Relaxed structures from a DFT study of these cases:
- In in place of one Si atom in the top plane of the Ni/Si-terminated NiSi(111) surface; axes b < a < c
- In in place of one Si atom 0.3 Å below the Ni/Si-terminated NiSi(111) surface; axes b < a < c
- In in place of one Si atom 2.5 Å below the Ni/Si-terminated NiSi(111) surface; axes b < a < c
- In in place of one Si atom 4.9 Å below the Ni/Si-terminated NiSi(111) surface; axes b < a < c

They can include metastable forms, forms that only their symmetry keeps from distorting, and reference structures, such as a clean host or a free molecule. Many lattices were held, and may come from another functional. Learned potentials proposed many of the starting structures, and made any amorphous part.

A slab (1 In, 36 Ni and 39 Si atoms), relaxed in rev-vdW-DF2 with the first 26 atoms held:
76
Lattice="10.154 0 0 -0.47 7.5943 0 0 0 24.3" pbc="T T F"
Si 8.977 0.833 5.5
Si 3.665 4.63 5.5
Ni 1.128 0.699 5.714
Ni 5.97 4.496 5.714
Si 5.958 2.223 5.849
Si 0.646 6.02 5.849
Si 3.379 1.497 5.925
Si 8.221 5.294 5.925
Ni 8.209 3.022 6.06
Ni 2.897 6.819 6.06
Si 0.36 2.887 6.274
Si 5.202 6.684 6.274
Ni 7.278 0.711 7.01
Ni 1.966 4.508 7.01
Ni 4.285 3.147 7.279
Ni 9.127 6.944 7.279
Si 1.049 0.97 8.015
Si 5.891 4.768 8.015
Ni 3.354 0.836 8.229
Ni 8.196 4.633 8.229
Si 5.605 1.635 8.44
Si 8.184 2.361 8.365
Si 0.293 5.432 8.44
Si 2.872 6.158 8.365
Ni 0.281 3.159 8.575
Ni 5.123 6.956 8.575
Si 2.585 3.02 8.77
Si 7.426 6.818 8.771
Ni 9.502 0.852 9.55
Ni 4.189 4.651 9.55
Ni 6.493 3.296 9.801
Ni 1.18 7.091 9.801
Si 3.241 1.134 10.527
Si 8.076 4.937 10.527
Ni 5.562 1.002 10.75
Ni 0.245 4.801 10.748
Si 7.813 1.778 10.941
Si 0.221 2.526 10.888
Si 2.499 5.58 10.95
Si 5.049 6.325 10.899
Ni 2.465 3.305 11.081
Ni 7.303 7.098 11.086
Si 4.785 3.175 11.311
Si 9.627 6.978 11.317
Ni 1.537 1.018 12.047
Ni 6.365 4.821 12.045
Ni 8.688 3.461 12.273
Ni 3.373 7.251 12.289
Si 5.437 1.28 13.074
Si 0.124 5.089 13.071
Ni 7.745 1.149 13.219
Ni 2.422 4.94 13.227
Si 2.394 2.692 13.404
Si 7.244 6.476 13.408
Si 9.984 1.948 13.478
Si 4.646 5.751 13.54
Ni 4.666 3.472 13.587
Ni 9.506 7.264 13.599
Si 6.981 3.324 13.783
Si 1.679 7.115 13.817
Ni 3.693 1.185 14.505
Ni 8.567 4.98 14.542
Ni 5.611 7.407 14.829
Ni 0.727 3.622 14.854
Si 7.547 1.394 15.619
Si 2.265 5.224 15.63
Ni 9.893 1.383 15.703
Ni 4.626 5.1 15.742
Si 4.506 2.868 15.941
Si 2.026 2.063 15.963
Ni 6.713 3.594 15.982
Si 6.87 5.882 16.011
Si 9.239 6.749 15.97
Ni 1.272 7.373 15.979
Si 8.971 3.385 16.221
In 3.803 7.398 16.857

A slab (1 In, 36 Ni and 39 Si atoms), relaxed in rev-vdW-DF2 with the first 26 atoms held:
76
Lattice="10.154 0 0 -0.47 7.5943 0 0 0 24.3" pbc="T T F"
Si 8.977 0.833 5.5
Si 3.665 4.63 5.5
Ni 1.128 0.699 5.714
Ni 5.97 4.496 5.714
Si 5.958 2.223 5.849
Si 0.646 6.02 5.849
Si 3.379 1.497 5.925
Si 8.221 5.294 5.925
Ni 8.209 3.022 6.06
Ni 2.897 6.819 6.06
Si 0.36 2.887 6.274
Si 5.202 6.684 6.274
Ni 7.278 0.711 7.01
Ni 1.966 4.508 7.01
Ni 4.285 3.147 7.279
Ni 9.127 6.944 7.279
Si 1.049 0.97 8.015
Si 5.891 4.768 8.015
Ni 3.354 0.836 8.229
Ni 8.196 4.633 8.229
Si 5.605 1.635 8.44
Si 8.184 2.361 8.365
Si 0.293 5.432 8.44
Si 2.872 6.158 8.365
Ni 0.281 3.159 8.575
Ni 5.123 6.956 8.575
Si 2.583 3.022 8.773
Si 7.426 6.815 8.771
Ni 9.503 0.849 9.549
Ni 4.189 4.65 9.549
Ni 6.496 3.296 9.802
Ni 1.174 7.091 9.805
Si 3.233 1.139 10.525
Si 8.087 4.935 10.526
Ni 5.555 1 10.737
Ni 0.252 4.804 10.766
Si 7.811 1.768 10.939
Si 0.217 2.526 10.892
Si 2.499 5.578 10.943
Si 5.054 6.323 10.891
Ni 2.467 3.305 11.088
Ni 7.303 7.094 11.082
Si 4.787 3.176 11.307
Si 9.624 6.984 11.331
Ni 1.532 1.027 12.046
Ni 6.378 4.818 12.045
Ni 8.691 3.442 12.259
Ni 3.36 7.257 12.276
Si 5.44 1.274 13.055
Si 0.1 5.099 13.093
Ni 7.749 1.129 13.226
Ni 2.414 4.951 13.224
Si 2.392 2.689 13.415
Si 7.267 6.47 13.424
Si 9.975 1.944 13.523
Si 4.662 5.748 13.474
Ni 4.662 3.466 13.584
Ni 9.499 7.265 13.604
Si 6.973 3.283 13.756
Si 1.654 7.136 13.81
Ni 3.742 1.195 14.538
Ni 8.506 4.89 14.509
Ni 5.577 7.417 14.839
Ni 0.731 3.656 14.857
Si 7.587 1.385 15.627
Si 2.273 5.215 15.627
Ni 4.623 5.156 15.701
Ni 9.971 1.446 15.769
Ni 6.665 3.561 15.944
Si 2.079 2.155 16.008
Si 4.468 2.931 15.957
Si 6.84 5.843 15.964
Ni 1.556 7.479 16.01
Si 3.75 7.186 16.244
Si 8.96 3.395 16.276
In 9.408 6.547 16.457

A slab (1 In, 36 Ni and 39 Si atoms), relaxed in rev-vdW-DF2 with the first 26 atoms held:
76
Lattice="10.154 0 0 -0.47 7.5943 0 0 0 24.3" pbc="T T F"
Si 8.977 0.833 5.5
Si 3.665 4.63 5.5
Ni 1.128 0.699 5.714
Ni 5.97 4.496 5.714
Si 5.958 2.223 5.849
Si 0.646 6.02 5.849
Si 3.379 1.497 5.925
Si 8.221 5.294 5.925
Ni 8.209 3.022 6.06
Ni 2.897 6.819 6.06
Si 0.36 2.887 6.274
Si 5.202 6.684 6.274
Ni 7.278 0.711 7.01
Ni 1.966 4.508 7.01
Ni 4.285 3.147 7.279
Ni 9.127 6.944 7.279
Si 1.049 0.97 8.015
Si 5.891 4.768 8.015
Ni 3.354 0.836 8.229
Ni 8.196 4.633 8.229
Si 5.605 1.635 8.44
Si 8.184 2.361 8.365
Si 0.293 5.432 8.44
Si 2.872 6.158 8.365
Ni 0.281 3.159 8.575
Ni 5.123 6.956 8.575
Si 2.585 3.022 8.774
Si 7.43 6.823 8.79
Ni 9.506 0.852 9.554
Ni 4.189 4.651 9.552
Ni 6.487 3.292 9.798
Ni 1.198 7.087 9.804
Si 3.25 1.143 10.518
Si 8.077 4.925 10.527
Ni 0.255 4.805 10.744
Ni 5.579 1.017 10.756
Si 0.186 2.556 10.876
Si 5.08 6.328 10.872
Si 7.814 1.777 10.952
Si 2.5 5.567 11.001
Ni 2.469 3.302 11.088
Ni 7.331 7.093 11.124
Si 4.779 3.183 11.32
Si 9.648 6.955 11.309
Ni 1.484 1.07 11.955
Ni 6.358 4.808 12.036
Ni 3.444 7.262 12.215
Ni 8.679 3.46 12.283
Si 5.428 1.291 13.089
Si 0.115 5.032 13.088
Ni 7.701 1.141 13.232
Ni 2.429 4.844 13.295
Si 2.445 2.599 13.442
Si 7.146 6.444 13.446
Si 9.969 1.923 13.475
Si 4.628 5.753 13.502
Ni 9.291 7.232 13.539
Ni 4.683 3.492 13.599
Si 6.981 3.314 13.792
In 1.626 7.218 13.965
Ni 8.559 4.955 14.565
Ni 3.871 1.294 14.707
Ni 0.761 3.557 14.893
Ni 5.552 7.411 14.903
Si 7.562 1.377 15.637
Ni 9.948 1.323 15.707
Si 2.269 5.09 15.797
Ni 4.637 5.197 15.771
Si 4.549 2.991 16.009
Ni 6.752 3.632 15.993
Si 6.919 5.92 16.043
Si 9.334 6.693 15.961
Si 2.067 2.024 16.121
Si 9.007 3.342 16.233
Si 3.63 7.175 16.295
Ni 1.358 7.331 16.437

A slab (1 In, 36 Ni and 39 Si atoms), relaxed in rev-vdW-DF2 with the first 26 atoms held:
76
Lattice="10.154 0 0 -0.47 7.5943 0 0 0 24.3" pbc="T T F"
Si 8.977 0.833 5.5
Si 3.665 4.63 5.5
Ni 1.128 0.699 5.714
Ni 5.97 4.496 5.714
Si 5.958 2.223 5.849
Si 0.646 6.02 5.849
Si 3.379 1.497 5.925
Si 8.221 5.294 5.925
Ni 8.209 3.022 6.06
Ni 2.897 6.819 6.06
Si 0.36 2.887 6.274
Si 5.202 6.684 6.274
Ni 7.278 0.711 7.01
Ni 1.966 4.508 7.01
Ni 4.285 3.147 7.279
Ni 9.127 6.944 7.279
Si 1.049 0.97 8.015
Si 5.891 4.768 8.015
Ni 3.354 0.836 8.229
Ni 8.196 4.633 8.229
Si 5.605 1.635 8.44
Si 8.184 2.361 8.365
Si 0.293 5.432 8.44
Si 2.872 6.158 8.365
Ni 0.281 3.159 8.575
Ni 5.123 6.956 8.575
Si 2.578 3.025 8.785
Si 7.43 6.805 8.783
Ni 9.463 0.896 9.46
Ni 4.175 4.634 9.544
Ni 1.256 7.085 9.731
Ni 6.482 3.283 9.81
Si 3.237 1.142 10.537
Si 8.06 4.885 10.534
Ni 5.526 0.997 10.752
Ni 0.254 4.702 10.773
Si 7.799 1.738 10.942
Si 0.253 2.457 10.91
Si 4.984 6.292 10.9
Si 2.465 5.564 10.959
Ni 2.482 3.305 11.109
Ni 7.117 7.06 11.06
Si 4.784 3.167 11.334
In 9.589 7.057 11.445
Ni 6.362 4.793 12.07
Ni 1.666 1.107 12.178
Ni 8.711 3.409 12.291
Ni 3.375 7.246 12.295
Si 5.456 1.265 13.083
Ni 7.764 1.108 13.243
Si 0.136 5 13.175
Ni 2.455 4.953 13.262
Si 2.426 2.738 13.508
Si 4.685 5.744 13.511
Si 7.263 6.448 13.452
Si 10.003 1.91 13.588
Ni 4.698 3.465 13.632
Si 7.017 3.295 13.794
Si 1.679 7.087 13.83
Ni 9.529 7.233 13.939
Ni 3.729 1.166 14.546
Ni 8.559 4.945 14.645
Ni 5.563 7.398 14.894
Ni 0.721 3.586 14.967
Si 7.553 1.369 15.659
Si 2.231 5.158 15.704
Ni 4.601 5.166 15.754
Ni 9.916 1.379 15.869
Si 4.44 2.928 15.992
Ni 6.66 3.586 15.974
Ni 1.328 7.371 16.021
Si 2.078 2.058 16.082
Si 6.873 5.876 16.071
Si 9.234 6.729 16.19
Si 3.608 7.165 16.236
Si 8.924 3.363 16.331
